Relaxed structures: amorphous SiO2/HfO2 with an oxide layer of 75% W and 25% Zr

Each slab has the added oxide between SiO2 below and HfO2 above. Learned potentials melted, quenched and relaxed it. DFT then relaxed only its middle, for up to 12 steps.

A slab (Hf24O118Si24W6Zr2), relaxed in r2SCAN:
174
Lattice="10.5 0 0 0 10.5 0 0 0 30" pbc="T T F"
O 4.412 6.795 5.096
O 7.144 5.593 5.197
O 6.762 8.245 5.235
O 9.366 8.758 5.244
O 7.743 0.365 5.429
O 1.712 7.989 5.426
O 1.966 5.513 5.632
Si 6.051 6.814 5.611
O 9.973 4.476 5.678
Si 2.872 6.86 5.816
Si 7.913 9.271 5.824
O 7.751 3.126 5.974
Si 8.308 4.665 6
O 5.55 1.588 6.105
Si 0.274 8.526 6.064
Si 7.18 1.645 6.305
Si 0.908 4.649 6.537
O 0.64 10.018 6.555
O 3.124 0.401 6.656
O 1.903 3.441 7.06
Si 4.538 0.977 7.223
O 5.881 6.712 7.223
O 10.245 7.582 7.263
O 8.402 5.485 7.398
O 3.268 7.054 7.394
Si 1.796 0.036 7.526
O 7.734 9.245 7.473
O 4.245 4.676 7.598
O 7.498 1.3 7.883
O 0.429 5.288 7.97
Si 4.544 6.226 7.981
Si 9.655 6.299 8.048
Si 3.195 3.532 8.072
O 5.365 10.351 8.073
O 4.045 2.17 8.181
O 1.057 1.199 8.42
Si 6.973 10.341 8.431
O 2.264 9.379 8.571
O 2.776 4.036 9.533
O 4.786 6.254 9.588
O 9.368 6.724 9.569
Si 0.681 1.266 10.019
O 7.14 10.251 9.983
O 7.241 5.387 10.181
Si 2.229 9.216 10.194
O 9.595 1.121 10.324
O 5.351 3.756 10.64
Si 5.689 5.331 10.581
O 1.419 0.008 10.735
Si 8.247 6.529 10.711
O 3.757 9.379 10.716
O 1.08 2.64 10.771
O 1.591 7.855 10.829
O 7.343 7.856 10.855
Si 2.131 3.839 10.983
Si 7.228 9.367 11.319
O 4.654 1.326 11.375
O 1.454 5.234 11.429
Si 4.466 10.296 11.831
Si 9.082 0.95 11.863
Si 4.774 2.862 11.864
Si 1.66 6.733 12.03
O 3.259 3.432 12.101
O 5.505 5.921 12.096
O 8.499 9.942 12.102
O 8.808 6.209 12.164
O 5.884 9.613 12.164
O 7.971 2.056 12.274
O 3.165 6.856 12.645
O 10.349 1.004 12.866
O 5.74 2.993 13.176
O 3.633 10.222 13.213
O 0.65 6.879 13.277
W 4.774 6.749 13.603
O 8.604 4.225 13.855
W 7.481 2.873 14.007
Hf 9.395 6.273 14.007
O 6.294 7.649 13.958
O 8.764 8.19 14.438
O 4.802 5.45 14.735
Zr 10.453 0.947 14.798
O 8.418 1.515 14.755
O 3.873 8.105 14.769
O 1.716 10.345 14.946
W 3.418 9.876 15.05
O 0.823 2.657 15.199
O 4.534 0.702 15.503
O 6.759 3.383 15.63
O 0.095 5.216 15.635
O 7.864 6.155 15.645
W 7.39 8.037 15.641
O 6.477 9.596 15.832
Si 0.26 3.677 16.287
O 0.482 7.731 16.265
O 10.223 0.058 16.63
O 5.838 7.208 16.567
Zr 6.046 5.068 16.763
O 9.423 3.143 16.959
O 4.437 4.016 17.042
W 1.008 6.298 17.027
O 3.286 9.396 16.978
O 8.444 8.569 17.131
O 2.77 6.552 17.23
Hf 5.715 0.459 17.297
O 1.424 4.142 17.345
O 7.809 0.647 17.418
O 3.823 1.248 17.863
Hf 4.321 7.724 17.892
W 9.197 10.055 18.031
Hf 3.107 3.107 18.139
Hf 8.153 2.716 18.433
O 7.198 4.526 18.353
O 5.617 9.394 18.505
O 0.198 6.231 18.606
O 5.213 6.139 18.727
O 0.629 9.535 18.729
O 6.222 1.924 18.757
O 1.572 1.779 18.936
Hf 2.579 10.434 18.86
O 9.353 1.12 19.24
O 3.428 8.534 19.544
O 8.785 9.091 19.624
O 9.355 3.546 19.842
O 3.817 3.347 19.886
Hf 6.537 5.591 20.171
O 8.428 6.096 20.331
O 3.823 0.42 20.393
Hf 0.261 2.111 20.429
Hf 5.181 2.071 20.548
Hf 10.218 5.431 20.518
Hf 10.479 8.961 20.58
Hf 5.141 9.223 20.596
O 0.95 0.211 21.035
O 6.362 3.744 21.015
O 1.043 3.872 21.025
O 0.771 7.211 20.994
O 6.099 7.438 20.995
O 6.293 0.298 21.068
O 5.026 2.053 22.689
O 10.28 2.051 22.665
O 10.278 5.55 22.665
O 5.025 5.552 22.688
O 5.025 9.051 22.689
O 10.278 9.05 22.665
O 2.308 2.045 22.875
O 7.553 2.054 22.873
O 2.307 5.546 22.872
O 7.552 5.551 22.873
O 2.308 9.047 22.875
O 7.55 9.052 22.875
Hf 1.193 0.296 23.153
Hf 6.437 0.303 23.17
Hf 1.193 3.796 23.15
Hf 6.437 3.801 23.171
Hf 1.192 7.297 23.151
Hf 6.437 7.3 23.171
Hf 3.773 2.045 24.272
Hf 9.03 2.051 24.253
Hf 3.772 5.546 24.27
Hf 9.03 5.55 24.253
Hf 3.773 9.046 24.272
Hf 9.029 9.05 24.253
O 5.068 0.299 24.645
O 10.32 0.3 24.621
O 5.068 3.799 24.646
O 10.323 3.797 24.621
O 5.068 7.297 24.645
O 10.322 7.301 24.62
O 2.625 0.295 24.693
O 7.882 0.304 24.688
O 2.625 3.796 24.688
O 7.883 3.803 24.689
O 2.625 7.295 24.689
O 7.883 7.3 24.687

A slab (Hf24O118Si24W6Zr2), relaxed in r2SCAN:
174
Lattice="10.5 0 0 0 10.5 0 0 0 31" pbc="T T F"
O 4.008 6.889 5.496
O 0.987 2.714 5.633
O 1.86 5.415 5.622
O 1.375 8.033 5.679
O 0.278 0.039 5.826
O 5.607 4.732 5.866
O 6.736 7.254 5.88
O 9.162 8.438 6.033
Si 2.464 6.873 6.092
O 5.872 1.86 6.217
Si 5.41 6.345 6.19
Si 0.933 4.253 6.255
Si 0.179 8.973 6.332
O 9.908 4.815 6.361
Si 1.073 1.298 6.485
O 6.916 9.828 6.479
O 2.594 0.757 6.706
Si 6.163 3.413 6.683
O 7.766 3.491 6.702
Si 7.649 8.38 6.671
Si 6.219 0.589 7.214
Si 8.824 4.387 7.501
O 2.664 7.051 7.712
O 1.383 4.031 7.784
O 5.21 6.527 7.788
O 4.829 0.07 7.91
O 0.377 8.959 7.931
O 0.527 1.597 8.015
Si 3.307 0.58 8.161
O 5.564 3.476 8.184
O 8.032 5.595 8.181
O 7.292 1.156 8.326
O 7.77 8.082 8.281
Si 3.836 6.4 8.639
O 9.531 3.603 8.741
O 3.392 2.081 8.784
Si 0.557 3.048 8.763
O 3.46 4.846 8.762
Si 4.21 3.451 9.047
O 2.446 10.055 9.124
Si 8.054 6.809 9.231
Si 1.062 9.271 9.353
Si 7.157 0.94 9.895
O 9.465 6.891 10.042
O 4.269 7.045 10.099
O 1.399 7.884 10.104
O 0.946 2.61 10.299
O 6.894 6.586 10.305
O 6.671 9.946 10.317
O 1.168 5.274 10.398
O 0.056 10.007 10.364
O 8.607 1.206 10.495
O 6.084 1.933 10.595
O 4.267 3.608 10.641
Si 0.444 6.733 10.667
Si 5.554 6.912 11.131
Si 9.488 0.165 11.359
O 4.078 0.643 11.929
Si 0.748 2.38 11.907
Si 6.868 9.585 11.913
Si 5.422 1.575 12.036
Si 1.34 5.049 12.044
O 5.941 8.233 12.049
Si 4.36 4.273 12.085
O 5.245 5.637 12.108
O 8.518 9.541 12.064
O 0.635 6.52 12.316
O 10.232 1.201 12.354
O 0.377 3.842 12.527
O 2.86 4.759 12.552
O 6.439 0.472 12.719
O 2.117 1.988 12.665
O 5.068 2.969 12.854
O 1.78 9.749 13.102
W 2.933 0.441 13.424
O 7.584 6.051 14.025
O 4.237 9.96 14.334
O 7.075 8.895 14.517
O 2.647 1.316 15.14
W 7.194 7.258 15.169
O 4.963 3.08 15.628
O 5.483 7.234 15.816
O 6.353 0.708 15.909
O 7.753 3.368 15.887
Zr 5.178 9.327 15.989
O 2.499 4.204 16.271
W 6.355 2.371 16.483
O 8.405 7.453 16.552
Zr 3.241 2.286 16.67
O 10.326 5.259 16.912
O 10.241 2.353 17.025
O 9.147 0.046 17.05
O 3.664 9.657 17.204
W 1.562 5.32 17.308
O 2.145 6.988 17.416
Hf 8.983 3.746 17.535
O 0.891 9.577 17.633
O 6.309 9.149 17.717
W 0.177 0.734 17.899
Hf 8.262 8.989 17.86
O 1.912 1.539 17.967
O 5.052 2.231 17.96
O 7.518 2.397 18.149
O 7.409 5.112 18.064
Hf 2.524 8.814 18.565
O 1.687 4.557 18.88
O 4.805 4.976 19.281
O 6.611 7.325 19.391
O 9.254 8.156 19.375
O 7.493 10.475 19.436
O 9.689 3.827 19.527
W 6.553 5.554 19.544
O 10.094 0.718 19.559
O 4.091 7.879 19.559
Hf 6.401 1.747 19.718
O 4.915 0.368 19.77
Hf 5.897 9.088 20.068
O 2.327 10.076 20.099
O 1.502 7.479 20.35
O 6.577 3.754 20.442
O 2.696 2.589 20.827
Hf 1.094 3.881 20.772
O 7.977 5.693 20.809
Hf 10.075 7.389 20.937
Hf 4.29 4.005 21.102
Hf 3.516 0.618 21.185
O 7.872 1.832 21.195
Hf 3.356 7.165 21.243
Hf 8.738 10.483 21.153
Hf 8.605 3.755 21.252
O 2.63 5.207 21.252
O 7.295 9.206 21.529
O 5.071 2.126 21.605
O 10.424 5.42 21.624
O 10.4 2.536 21.686
O 5.071 5.854 21.651
O 4.556 9.144 21.677
O 10.267 9.212 21.709
O 3.831 0.424 23.299
O 9.082 0.428 23.288
O 3.831 3.923 23.299
O 9.085 3.929 23.285
O 3.827 7.431 23.3
O 9.081 7.438 23.285
O 1.113 0.429 23.491
O 6.359 0.426 23.493
O 1.113 3.926 23.487
O 6.359 3.929 23.485
O 1.11 7.43 23.492
O 6.357 7.429 23.486
Hf 5.246 2.176 23.779
Hf 10.498 2.176 23.77
Hf 0 5.678 23.768
Hf 5.245 5.678 23.78
Hf 5.242 9.177 23.782
Hf 10.497 9.18 23.773
Hf 2.583 0.425 24.885
Hf 7.836 0.426 24.876
Hf 2.582 3.923 24.883
Hf 7.835 3.929 24.87
Hf 2.581 7.427 24.886
Hf 7.834 7.429 24.871
O 9.13 2.179 25.241
O 9.132 5.681 25.238
O 9.13 9.18 25.248
O 1.435 2.178 25.306
O 3.879 2.173 25.255
O 6.69 2.181 25.301
O 1.437 5.675 25.301
O 3.88 5.676 25.256
O 6.691 5.679 25.299
O 1.435 9.178 25.306
O 3.878 9.176 25.261
O 6.689 9.175 25.304

A slab (Hf24O118Si24W6Zr2), relaxed in r2SCAN:
174
Lattice="10.5 0 0 0 10.5 0 0 0 31" pbc="T T F"
O 7.545 0.778 5.49
O 10.329 0.141 5.606
O 1.851 8.677 5.718
O 4.796 1.503 5.834
O 2.401 5.958 5.936
O 2.276 0.732 5.984
O 6.737 3.185 6.002
Si 8.825 0.057 6.218
Si 6.364 1.635 6.247
O 4.416 7.71 6.219
O 8.548 8.969 6.213
Si 1.202 10.078 6.311
O 6.147 5.694 6.414
Si 2.773 7.508 6.371
O 2.776 3.269 6.494
Si 3.366 1.736 6.601
O 0.393 4.509 6.95
Si 2.027 4.667 6.904
Si 6.69 4.343 7.114
O 9.346 6.672 7.155
Si 5.548 6.995 7.175
Si 8.456 7.984 7.479
O 8.212 4.478 7.657
O 6.854 7.806 7.687
O 8.913 0.657 7.751
O 6.475 1.238 7.829
Si 9.656 5.201 7.766
O 0.888 9.844 7.902
O 2.497 7.604 7.971
O 3.584 1.217 8.116
O 5.593 3.934 8.257
O 2.55 5.073 8.392
O 4.798 6.534 8.536
Si 7.773 1.135 8.813
O 9.142 8.653 8.784
Si 3.217 6.475 8.882
Si 0.05 9.358 9.204
O 10.115 5.268 9.313
O 8.376 2.52 9.402
Si 3.805 1.097 9.705
Si 5.45 3.5 9.855
O 0.918 8.268 9.922
O 7.533 0.128 10.043
O 5.19 1.891 10.048
O 2.606 1.956 10.371
O 4.087 4.189 10.407
O 2.909 6.74 10.443
O 3.788 10.104 10.401
O 10.104 10.467 10.363
O 6.736 3.799 10.825
Si 0.076 5.019 10.846
Si 8.226 3.118 10.921
O 1.405 4.122 10.963
Si 2.819 3.398 11.086
Si 1.621 7.49 11.104
Si 8.706 0.257 11.182
O 9.285 4.231 11.437
O 0.514 6.403 11.616
O 8.527 1.77 11.808
Si 3.499 9.617 11.949
O 2.199 8.637 12.106
O 8.432 9.715 12.368
O 3.272 3.135 12.611
O 4.691 8.707 12.621
O 3.426 0.452 12.825
Si 3.552 1.88 13.571
O 7.247 7.989 13.926
Si 7.886 9.525 13.877
O 5.017 6.229 14.008
W 5.415 7.868 14.124
O 5.028 2.058 14.236
O 6.524 10.41 14.191
O 2.308 1.866 14.607
O 9.002 9.776 14.958
Si 5.898 1.05 15.197
O 0.509 5.083 15.35
O 10.1 1.728 15.524
O 4.893 8.397 15.726
O 1.754 10.167 16.039
W 1.258 1.403 16.078
O 7.179 1.649 16.054
O 4.745 0.535 16.22
O 0.966 7.723 16.53
Zr 8.937 0.313 16.686
W 0.837 5.959 16.784
O 8.22 7.016 16.775
O 2.144 2.648 17.059
O 7.186 9.65 17.1
O 5.461 3.35 17.193
O 8.143 4.011 17.386
O 2.428 5.49 17.482
Hf 3.98 2.1 17.715
O 0.367 0.767 17.774
Zr 4.938 9.461 17.77
W 7.085 2.782 17.85
O 9.62 9.226 17.865
Hf 1.398 9.251 17.935
W 7.904 8.127 18.02
O 10.187 5.651 18.161
O 3.257 8.174 18.206
O 3.163 0.243 18.312
O 8.386 1.403 18.409
O 5.676 0.986 18.487
O 6.139 7.866 18.459
Hf 2.98 6.37 19.298
O 3.587 2.689 19.525
O 0.992 7.565 19.481
O 8.736 7.366 19.576
O 6.777 3.021 19.692
O 4.486 5.272 19.793
O 8.004 9.728 19.87
O 1.238 10.078 19.915
Hf 9.772 0.634 19.963
O 8.653 4.927 19.979
O 4.894 9.654 19.987
O 1.298 5.12 20.091
W 10.1 5.957 20.109
Hf 6.511 0.674 20.338
Hf 3.275 0.684 20.413
O 10.254 2.496 20.393
Hf 4.779 3.728 21.079
O 3.091 7.386 21.093
O 8.183 1.448 21.186
O 4.977 1.601 21.247
Hf 1.285 8.587 21.344
Hf 8.3 3.437 21.354
O 6.548 7.289 21.427
Hf 8.18 8.404 21.425
O 2.041 1.684 21.483
Hf 1.306 3.444 21.458
Hf 4.893 8.314 21.52
O 10.105 7.149 21.582
O 9.991 9.799 21.745
O 6.551 4.317 21.918
O 3.071 4.372 21.939
O 10.049 4.558 21.924
O 3.031 9.745 21.916
O 6.531 9.787 21.962
O 1.276 3.336 23.568
O 4.777 3.336 23.565
O 8.28 3.338 23.563
O 1.269 8.587 23.56
O 4.778 8.586 23.56
O 8.288 8.588 23.56
O 1.276 0.615 23.755
O 4.777 0.611 23.756
O 8.279 0.614 23.752
O 1.275 5.862 23.756
O 4.776 5.861 23.757
O 8.277 5.864 23.752
Hf 3.024 4.747 24.05
Hf 6.527 4.747 24.047
Hf 10.025 4.745 24.048
Hf 3.024 10 24.043
Hf 6.53 9.999 24.042
Hf 10.027 9.995 24.045
Hf 1.276 2.08 25.15
Hf 4.778 2.083 25.147
Hf 8.279 2.081 25.145
Hf 1.274 7.334 25.144
Hf 4.777 7.333 25.144
Hf 8.279 7.333 25.143
O 3.027 3.376 25.523
O 6.529 3.375 25.518
O 10.023 3.373 25.521
O 3.023 8.627 25.512
O 6.529 8.626 25.512
O 10.027 8.625 25.523
O 3.026 0.934 25.571
O 6.528 0.934 25.57
O 10.027 0.93 25.573
O 3.025 6.187 25.572
O 6.527 6.186 25.57
O 10.024 6.182 25.572

A slab (Hf24O118Si24W6Zr2), relaxed in r2SCAN:
174
Lattice="10.5 0 0 0 10.5 0 0 0 30" pbc="T T F"
O 3.939 5.173 5.074
O 6.318 6.711 5.051
O 8.316 8.392 5.23
O 1.421 1.264 5.305
O 9.181 1.003 5.371
O 1.202 4.577 5.37
O 3.978 0.631 5.506
O 5.67 9.144 5.538
O 0.269 9.429 5.506
O 8.992 4.563 5.568
O 10.44 6.802 5.577
O 6.534 1.057 5.73
Si 5.37 5.598 5.743
Si 6.825 8.054 5.812
Si 0.126 0.5 5.889
O 6.305 4.277 5.899
Si 9.786 8.22 5.936
Si 2.709 4.539 5.962
Si 10.389 5.257 6.05
Si 5.329 0.082 6.18
Si 2.78 1.459 6.174
O 3.137 3.019 6.259
Si 7.97 1.132 6.453
Si 7.769 4.099 6.558
O 8.038 2.604 7.088
O 4.993 6.322 7.144
O 2.613 5.385 7.346
O 7.034 8.044 7.441
O 0.086 0.824 7.501
O 9.595 8.329 7.551
O 8.042 10.459 7.565
O 2.591 0.856 7.675
O 10.423 5.112 7.685
O 5.168 0.045 7.803
O 7.86 4.992 7.907
Si 8.206 8.943 8.13
Si 3.793 6.082 8.187
Si 1.27 0.757 8.602
Si 9.235 4.966 8.777
O 3.627 7.486 8.971
Si 5.259 0.62 9.315
O 4.144 4.845 9.267
O 4.612 2.117 9.402
O 1.225 9.879 9.456
O 1.208 2.053 9.564
O 8.845 6.29 9.644
O 8.247 9.122 9.733
O 6.766 0.777 9.934
O 9.433 3.809 9.858
O 4.452 9.939 10.079
Si 4.327 3.522 10.193
O 0.446 7.438 10.345
Si 4.063 8.37 10.306
Si 1.225 8.816 10.693
Si 7.828 10.357 10.775
Si 9.557 6.886 10.934
Si 1.563 2.421 11.105
O 2.982 3.21 11.107
O 5.601 3.788 11.166
O 5.201 7.637 11.153
O 2.703 8.45 11.171
O 9.188 0.657 11.274
Si 9.527 3.977 11.47
O 1.396 1.058 11.95
O 0.404 3.281 11.862
O 9.855 5.544 11.924
O 8.676 7.66 12.031
O 0.373 9.296 11.958
O 7.053 9.732 12.023
O 8.123 3.54 12.144
Si 10.458 0.311 12.296
Si 6.628 4.224 12.324
O 6.836 5.771 12.558
Zr 6.547 7.89 12.6
O 5.941 3.545 13.695
O 10.114 0.42 13.842
Zr 9.225 6.616 13.9
O 5.612 8.73 14.225
O 10.361 7.977 14.527
O 7.528 7.327 14.55
O 3.999 1.464 14.994
W 5.534 2.491 15.135
O 9.603 5.105 15.144
O 2.685 9.177 15.06
O 6.832 1.434 15.357
O 8.22 9.529 15.409
Hf 10.275 9.761 15.448
W 6.657 8.72 15.763
O 1.412 0.82 15.918
W 3.397 10.405 16.001
O 5.095 9.869 16.316
O 10.373 3.129 16.574
O 5.364 3.381 16.648
O 6.403 7.32 16.843
O 1.01 5.653 16.916
O 7.93 4.118 17.011
W 9.514 4.954 17.006
O 0.697 8.626 17.031
O 9.682 0.415 17.076
W 0.646 1.769 17.34
O 9.041 6.685 17.334
O 3.14 7.321 17.642
O 7.297 9.412 17.749
O 2.875 10.435 17.719
W 1.448 7.172 17.772
O 2.091 2.557 18.038
Hf 6.504 3.691 18.459
Hf 7.664 7.507 18.578
Hf 8.421 0.198 18.815
O 7.347 1.873 18.818
O 9.906 4.67 18.815
O 7.015 5.559 18.994
O 10.313 1.525 19.067
O 4.685 4.639 19.133
O 4.771 9.053 19.332
O 4.717 1.8 19.36
O 9.191 8.808 19.365
O 0.948 6.876 19.531
Hf 3.391 10.407 19.7
Hf 3.31 3.289 19.802
O 1.847 9.313 20.169
O 2.342 1.537 20.532
O 1.592 4.002 20.545
O 7.036 7.375 20.514
O 6.74 3.585 20.591
O 7.119 10.457 20.575
Hf 0.049 5.212 20.689
Hf 5.749 5.461 20.759
Hf 0.112 8.738 20.816
Hf 6.068 1.681 20.859
Hf 0.466 1.951 20.964
Hf 5.759 8.81 20.968
O 9.966 0.143 21.329
O 4.585 0.112 21.428
O 9.69 3.511 21.39
O 4.362 3.619 21.45
O 4.615 7.04 21.403
O 9.791 6.971 21.436
O 0.47 1.808 23.035
O 5.721 1.809 23.038
O 0.471 5.318 23.033
O 5.721 5.314 23.037
O 0.473 8.815 23.034
O 5.722 8.815 23.037
O 3.194 1.818 23.231
O 8.443 1.819 23.231
O 3.194 5.318 23.232
O 8.442 5.318 23.229
O 3.194 8.817 23.23
O 8.445 8.816 23.23
Hf 4.309 0.068 23.52
Hf 9.559 0.068 23.518
Hf 4.308 3.568 23.524
Hf 9.557 3.569 23.52
Hf 4.309 7.069 23.521
Hf 9.559 7.068 23.518
Hf 1.723 1.815 24.62
Hf 6.973 1.815 24.622
Hf 1.722 5.317 24.619
Hf 6.974 5.317 24.622
Hf 1.723 8.816 24.619
Hf 6.975 8.816 24.621
O 0.43 0.067 24.991
O 2.87 0.067 25.044
O 5.681 0.068 24.993
O 8.122 0.067 25.044
O 0.43 3.569 24.989
O 2.871 3.567 25.047
O 5.68 3.567 24.995
O 8.121 3.569 25.047
O 0.43 7.069 24.991
O 2.871 7.067 25.045
O 5.68 7.071 24.993
O 8.122 7.065 25.046

A slab (Hf24O118Si24W6Zr2), relaxed in r2SCAN:
174
Lattice="10.5 0 0 0 10.5 0 0 0 31" pbc="T T F"
O 1.486 5.811 5.494
O 1.448 0.438 5.788
O 2.027 2.975 5.75
O 0.643 8.482 5.851
O 9.312 0.175 6.169
O 3.98 1.221 6.165
O 10.128 4.132 6.247
Si 1.259 4.335 6.207
O 6.756 0.891 6.331
Si 1.515 7.2 6.403
O 5.111 9.277 6.412
Si 0.287 9.986 6.41
Si 2.407 1.551 6.484
O 3.102 7.544 6.617
Si 5.26 0.381 6.736
Si 8.188 0.898 7.143
Si 4.492 8.036 7.295
O 7.865 5.227 7.424
O 8.543 2.497 7.47
Si 9.067 4.085 7.502
O 5.612 6.841 7.491
O 1.867 4.511 7.711
O 0.76 6.857 7.809
O 0.387 9.993 8.033
O 2.063 1.444 8.114
O 5.217 0.581 8.337
Si 6.961 6.324 8.289
O 8.077 10.421 8.488
Si 0.943 5.465 8.631
O 7.754 7.709 8.722
O 10.018 4.666 8.753
O 4.125 8.691 8.752
Si 0.948 0.635 9.034
Si 4.861 9.972 9.445
Si 7.722 9.168 9.472
O 10.355 1.716 9.558
O 6.599 5.402 9.624
O 1.741 5.882 9.931
O 8.057 3.122 10.105
O 6.237 9.397 10.074
O 1.494 10.268 10.287
O 4.08 0.325 10.552
Si 9.384 2.352 10.695
Si 7.175 4.359 10.736
O 8.732 9.192 10.737
O 10.172 3.495 11.536
Si 1.613 6.346 11.46
O 8.927 1.154 11.685
O 6.042 3.653 11.657
O 1.968 7.928 11.653
Si 1.576 9.521 11.74
O 2.804 2.458 11.816
O 8.132 5.178 11.756
Si 3.628 1.025 11.932
O 0.08 6.092 11.872
Si 9.112 10.081 12.05
Si 9.624 4.863 12.249
O 2.553 5.24 12.185
O 0.136 9.705 12.435
O 2.675 10.38 12.595
O 4.991 1.444 12.73
Si 2.76 3.766 12.821
Si 5.471 2.976 13.005
O 8.209 9.776 13.364
O 4.223 3.858 13.504
O 1.574 3.515 13.92
O 9.681 4.565 13.854
O 9.387 7.251 13.915
O 6.698 7.474 13.979
O 6.547 2.924 14.259
W 8.13 8.235 14.493
Si 0.578 4.55 14.642
O 1.384 5.963 14.562
O 3.268 1.996 15.162
O 2.5 8.562 15.245
O 4.026 6.296 15.544
O 5.794 0.799 15.829
W 2.35 6.961 15.795
O 8.387 1.313 16.049
W 6.941 2.278 15.963
O 9.722 9.409 15.974
O 0.708 1.233 16.175
O 0.268 4.289 16.244
O 8.069 4.004 16.323
O 8.044 7.753 16.358
O 5.34 8.666 16.423
W 2.453 1.417 16.53
O 0.616 7.207 16.67
Si 5.164 10.176 16.875
O 3.553 0.015 17.069
Hf 4.941 6.924 17.305
W 9.677 8.132 17.287
W 9.394 4.406 17.509
Zr 9.773 0.617 17.625
O 6.362 2.646 17.62
O 2.445 2.718 17.75
O 9.111 6.159 17.705
O 2.848 6.661 17.674
O 6.255 5.674 17.919
O 0.744 9.645 17.902
O 9.21 2.677 18.164
O 8.733 9.461 18.32
O 5.887 10.411 18.277
O 0.4 4.505 19.118
O 5.207 7.617 19.237
O 10.485 7.646 19.218
O 0.426 1.171 19.381
O 8.306 4.574 19.428
O 8.326 0.937 19.555
Hf 7.215 2.727 19.552
Hf 1.651 6.273 19.634
O 2.916 0.921 19.678
O 2.891 4.569 19.662
O 2.61 8.069 19.748
Hf 1.612 9.807 19.688
Hf 1.84 2.777 19.776
Hf 6.752 6.104 19.813
Zr 7.021 9.799 19.787
O 7.772 7.871 19.926
O 5.877 4.125 20.202
O 5.969 1.466 20.448
Hf 9.466 7.896 21.035
Hf 4.209 7.955 21.04
Hf 9.646 1.026 21.1
Hf 9.647 4.51 21.056
O 5.454 9.562 21.11
O 0.201 9.68 21.08
Hf 4.282 0.796 21.159
Hf 4.232 4.623 21.168
O 0.298 6.202 21.207
O 0.4 2.829 21.259
O 8.314 2.764 21.449
O 5.435 6.303 21.373
O 3.241 2.726 21.481
O 2.912 6.251 21.513
O 8.27 6.083 21.559
O 2.971 9.706 21.612
O 8.276 9.809 21.57
O 4.169 0.968 23.219
O 9.416 0.977 23.207
O 4.173 4.471 23.217
O 9.418 4.475 23.211
O 4.173 7.963 23.222
O 9.421 7.972 23.212
O 1.642 0.963 23.403
O 6.889 0.978 23.411
O 1.643 4.463 23.405
O 6.891 4.48 23.416
O 1.647 7.962 23.41
O 6.891 7.975 23.414
Hf 2.759 2.715 23.696
Hf 8.004 2.727 23.696
Hf 2.761 6.211 23.7
Hf 8.006 6.226 23.7
Hf 2.759 9.714 23.701
Hf 8.004 9.727 23.694
Hf 0.169 0.966 24.791
Hf 5.42 0.973 24.805
Hf 0.17 4.463 24.794
Hf 5.42 4.473 24.807
Hf 0.171 7.964 24.796
Hf 5.422 7.97 24.809
O 1.318 2.712 25.218
O 4.126 2.723 25.174
O 6.569 2.724 25.227
O 9.377 2.723 25.167
O 1.315 6.21 25.219
O 4.123 6.215 25.182
O 6.568 6.227 25.233
O 9.375 6.221 25.173
O 1.314 9.713 25.218
O 4.123 9.72 25.18
O 6.566 9.724 25.224
O 9.373 9.727 25.165
